Relaxed structures from a DFT study of a vacancy of Se beside a vacancy of Se in the same plane in free-standing monolayer 1T-PtSe2

They can include metastable forms and reference structures, such as a clean host or a free molecule. Learned potentials proposed many of the starting structures, and made any amorphous part.

A slab (Pt25Se48, charge +1, net moment 1 μB), relaxed in rev-vdW-DF2:
73
Lattice="18.5935 0 0 -9.2967 16.1024 0 0 0 19" pbc="T T F"
Se 0.018 4.304 8.063
Se 1.862 1.043 8.152
Se 5.582 1.077 8.215
Se 9.311 1.087 8.241
Se 13.048 1.092 8.211
Se 16.811 1.05 8.206
Se 3.692 4.283 8.227
Se 11.157 4.304 8.248
Se 14.89 4.372 8.205
Se -1.884 7.531 8.152
Se 1.837 7.499 8.225
Se 12.994 7.525 8.239
Se -3.727 10.739 8.214
Se 0.005 10.738 8.214
Se -5.578 13.946 8.215
Se 9.295 13.932 8.241
Se -1.85 13.96 8.232
Se 1.879 13.96 8.242
Se 5.588 13.953 8.249
Se 7.427 4.296 8.269
Se 5.555 7.502 8.289
Se 9.276 7.505 8.286
Se 3.716 10.727 8.269
Se 7.419 10.723 8.286
Se 11.139 10.725 8.257
Pt -1.814 3.251 9.277
Pt 1.788 3.172 9.43
Pt -0.075 6.402 9.429
Pt 0.035 0.022 9.496
Pt 11.185 0.016 9.55
Pt 14.927 0.024 9.526
Pt 13.06 3.253 9.525
Pt -3.684 6.46 9.495
Pt -1.863 9.661 9.518
Pt -3.716 12.883 9.547
Pt -5.579 16.099 9.518
Pt 7.443 0.006 9.552
Pt 5.533 3.217 9.554
Pt 9.302 3.223 9.581
Pt 3.65 6.401 9.564
Pt 7.415 6.428 9.616
Pt 11.177 6.446 9.581
Pt 1.834 9.625 9.553
Pt 5.556 9.65 9.615
Pt -5.573 9.65 9.559
Pt 9.29 9.658 9.606
Pt -7.445 12.892 9.56
Pt 0.009 12.883 9.552
Pt 3.724 12.886 9.583
Pt 7.452 12.898 9.583
Se 3.613 2.138 10.837
Se 15.038 2.243 10.759
Se 1.693 5.273 10.813
Se -0.06 8.502 10.836
Se 7.411 2.155 10.877
Se 11.207 2.168 10.866
Se 5.518 5.35 10.906
Se 9.31 5.371 10.911
Se 13.094 5.383 10.881
Se 3.674 8.545 10.905
Se -3.682 8.566 10.867
Se 7.426 8.582 10.937
Se 11.167 8.589 10.916
Se -5.578 11.808 10.869
Se -1.856 11.8 10.866
Se 1.853 11.781 10.877
Se 5.588 11.819 10.912
Se 9.303 11.818 10.916
Se -3.723 15.035 10.867
Se 0.019 15.04 10.871
Se -7.438 15.071 10.868
Se 3.763 15.064 10.867
Se 7.491 15.091 10.882

A slab (Pt25Se48), relaxed in rev-vdW-DF2:
73
Lattice="18.5935 0 0 -9.2967 16.1024 0 0 0 19" pbc="T T F"
Se 0.009 4.299 8.039
Se 1.858 1.042 8.14
Se -1.887 7.527 8.14
Se 5.581 1.078 8.209
Se 9.312 1.09 8.24
Se 13.051 1.094 8.214
Se 16.805 1.062 8.192
Se 3.692 4.287 8.212
Se 14.9 4.36 8.191
Se 1.839 7.496 8.212
Se 12.973 7.534 8.23
Se -3.735 10.737 8.215
Se 0.006 10.736 8.209
Se -5.583 13.94 8.216
Se 9.293 13.91 8.233
Se -1.852 13.959 8.225
Se 1.882 13.96 8.241
Se 7.43 4.301 8.28
Se 11.16 4.307 8.259
Se 5.568 7.509 8.304
Se 9.271 7.506 8.312
Se 3.721 10.726 8.281
Se 7.417 10.718 8.313
Se 11.133 10.722 8.273
Se 5.591 13.953 8.261
Pt -1.799 3.257 9.282
Pt 1.764 3.162 9.416
Pt -0.097 6.387 9.415
Pt 0.036 0.042 9.486
Pt 7.442 0.007 9.546
Pt 11.186 0.017 9.549
Pt 14.932 0.036 9.528
Pt 13.074 3.252 9.527
Pt -3.665 6.45 9.484
Pt -1.864 9.656 9.508
Pt -3.718 12.882 9.545
Pt 0.008 12.881 9.547
Pt -5.584 16.1 9.508
Pt 5.524 3.215 9.552
Pt 9.304 3.223 9.588
Pt 3.632 6.391 9.566
Pt 7.412 6.426 9.637
Pt 11.183 6.442 9.599
Pt -5.57 9.648 9.571
Pt 1.828 9.618 9.552
Pt 5.553 9.648 9.637
Pt 9.289 9.658 9.63
Pt -7.445 12.896 9.572
Pt 3.725 12.887 9.59
Pt 7.452 12.906 9.601
Se 3.601 2.138 10.825
Se 15.043 2.245 10.778
Se 1.68 5.265 10.807
Se -0.067 8.491 10.825
Se 7.407 2.151 10.876
Se 11.211 2.165 10.869
Se 5.504 5.341 10.908
Se 9.311 5.362 10.931
Se 13.114 5.38 10.877
Se 3.659 8.537 10.908
Se -3.675 8.555 10.859
Se 11.176 8.585 10.929
Se -5.572 11.811 10.879
Se -1.855 11.798 10.859
Se 1.848 11.78 10.877
Se 5.581 11.824 10.932
Se 9.305 11.827 10.93
Se -3.724 15.037 10.86
Se 0.017 15.039 10.866
Se -7.443 15.083 10.859
Se 3.763 15.068 10.869
Se 7.498 15.109 10.879
Se 7.422 8.579 10.961

A slab (Pt25Se48, charge -1, net moment 1 μB), relaxed in rev-vdW-DF2:
73
Lattice="18.5935 0 0 -9.2967 16.1024 0 0 0 19" pbc="T T F"
Se 0.015 4.303 8.051
Se -1.891 7.517 8.147
Se 1.835 1.051 8.16
Se 5.577 1.081 8.202
Se 9.315 1.093 8.235
Se 13.059 1.097 8.226
Se 16.812 1.051 8.207
Se 3.744 4.316 8.172
Se 14.904 4.365 8.206
Se 1.87 7.514 8.184
Se 12.922 7.559 8.186
Se -3.737 10.736 8.204
Se 0.005 10.737 8.197
Se 9.283 13.84 8.178
Se -5.592 13.945 8.208
Se -1.854 13.962 8.21
Se 1.883 13.964 8.233
Se 7.443 4.302 8.276
Se 11.163 4.302 8.262
Se 5.582 7.515 8.291
Se 9.268 7.507 8.297
Se 3.728 10.735 8.273
Se 7.418 10.71 8.293
Se 11.127 10.717 8.251
Se 5.588 13.956 8.261
Pt -1.781 3.266 9.291
Pt 1.768 3.188 9.418
Pt -0.081 6.389 9.411
Pt 0.026 0.002 9.484
Pt 3.705 0.003 9.506
Pt 7.439 0.008 9.536
Pt 11.187 0.018 9.547
Pt 14.935 0.036 9.54
Pt 5.53 3.217 9.543
Pt 13.081 3.254 9.539
Pt -3.686 6.461 9.482
Pt 1.829 9.623 9.539
Pt -1.865 9.655 9.499
Pt -3.721 12.884 9.529
Pt 0.006 12.883 9.533
Pt 9.308 3.222 9.589
Pt 3.647 6.402 9.551
Pt 7.419 6.427 9.627
Pt 11.175 6.444 9.589
Pt -5.569 9.647 9.559
Pt 5.556 9.651 9.625
Pt 9.289 9.655 9.614
Pt 3.723 12.89 9.585
Pt 7.445 12.89 9.587
Pt 11.145 12.897 9.56
Se 3.605 2.15 10.813
Se 15.05 2.244 10.795
Se 1.711 5.287 10.788
Se -0.06 8.498 10.812
Se -3.681 8.561 10.846
Se -1.858 11.802 10.845
Se -3.726 15.038 10.848
Se -7.447 15.075 10.85
Se 7.408 2.145 10.874
Se 11.21 2.159 10.876
Se 5.504 5.34 10.899
Se 9.314 5.359 10.932
Se 13.101 5.393 10.869
Se 3.655 8.543 10.9
Se 7.422 8.58 10.949
Se 11.176 8.589 10.912
Se -5.569 11.814 10.868
Se 1.841 11.785 10.87
Se 5.575 11.826 10.932
Se 9.305 11.823 10.911
Se 0.013 15.038 10.856
Se 3.755 15.066 10.875
Se 7.497 15.08 10.871

A slab (Pt25Se48, charge -2, net moment 2 μB), relaxed in rev-vdW-DF2:
73
Lattice="18.5935 0 0 -9.2967 16.1024 0 0 0 19" pbc="T T F"
Se -0.021 4.283 8.077
Se 3.815 4.357 8.099
Se 1.962 7.567 8.099
Se 1.823 1.044 8.181
Se 16.82 1.025 8.23
Se 5.574 1.077 8.187
Se 9.313 1.091 8.217
Se 13.055 1.096 8.226
Se 7.451 4.308 8.246
Se 11.159 4.309 8.249
Se 14.871 4.393 8.223
Se -1.902 7.499 8.179
Se 5.594 7.524 8.244
Se 12.89 7.578 8.171
Se -3.737 10.728 8.217
Se 0.002 10.731 8.187
Se 3.738 10.74 8.246
Se 9.289 13.812 8.172
Se -5.593 13.943 8.218
Se -1.859 13.956 8.2
Se 1.883 13.961 8.217
Se 9.274 7.518 8.273
Se 7.429 10.715 8.274
Se 11.136 10.724 8.254
Se 5.594 13.953 8.252
Pt -1.846 3.233 9.298
Pt 1.78 3.191 9.409
Pt -0.066 6.388 9.408
Pt 3.708 0.007 9.508
Pt 7.437 0.006 9.521
Pt 11.18 0.014 9.537
Pt 14.924 0.022 9.546
Pt 5.54 3.223 9.514
Pt 13.057 3.253 9.543
Pt 3.675 6.416 9.509
Pt -3.727 6.47 9.5
Pt -1.859 9.649 9.507
Pt 1.843 9.629 9.514
Pt -3.719 12.881 9.534
Pt 0.005 12.879 9.52
Pt -9.275 16.081 9.505
Pt 9.304 3.221 9.57
Pt 7.42 6.433 9.596
Pt 11.16 6.445 9.582
Pt -5.568 9.647 9.571
Pt 5.562 9.651 9.596
Pt 9.293 9.659 9.602
Pt -7.444 12.897 9.572
Pt 3.723 12.889 9.57
Pt 7.444 12.883 9.584
Se 1.748 5.304 10.742
Se 3.622 2.172 10.784
Se 15.01 2.227 10.799
Se -0.027 8.493 10.783
Se -1.848 11.804 10.845
Se -3.716 15.04 10.845
Se 0.009 15.034 10.843
Se 7.407 2.143 10.857
Se 11.192 2.15 10.875
Se 5.513 5.342 10.871
Se 9.305 5.351 10.918
Se 13.067 5.393 10.876
Se 3.664 8.545 10.871
Se -3.677 8.567 10.866
Se 7.42 8.578 10.923
Se 11.168 8.587 10.911
Se -5.564 11.815 10.882
Se 1.841 11.785 10.856
Se 5.567 11.824 10.919
Se 9.302 11.819 10.912
Se -7.434 15.073 10.867
Se 3.738 15.059 10.875
Se 7.485 15.062 10.878
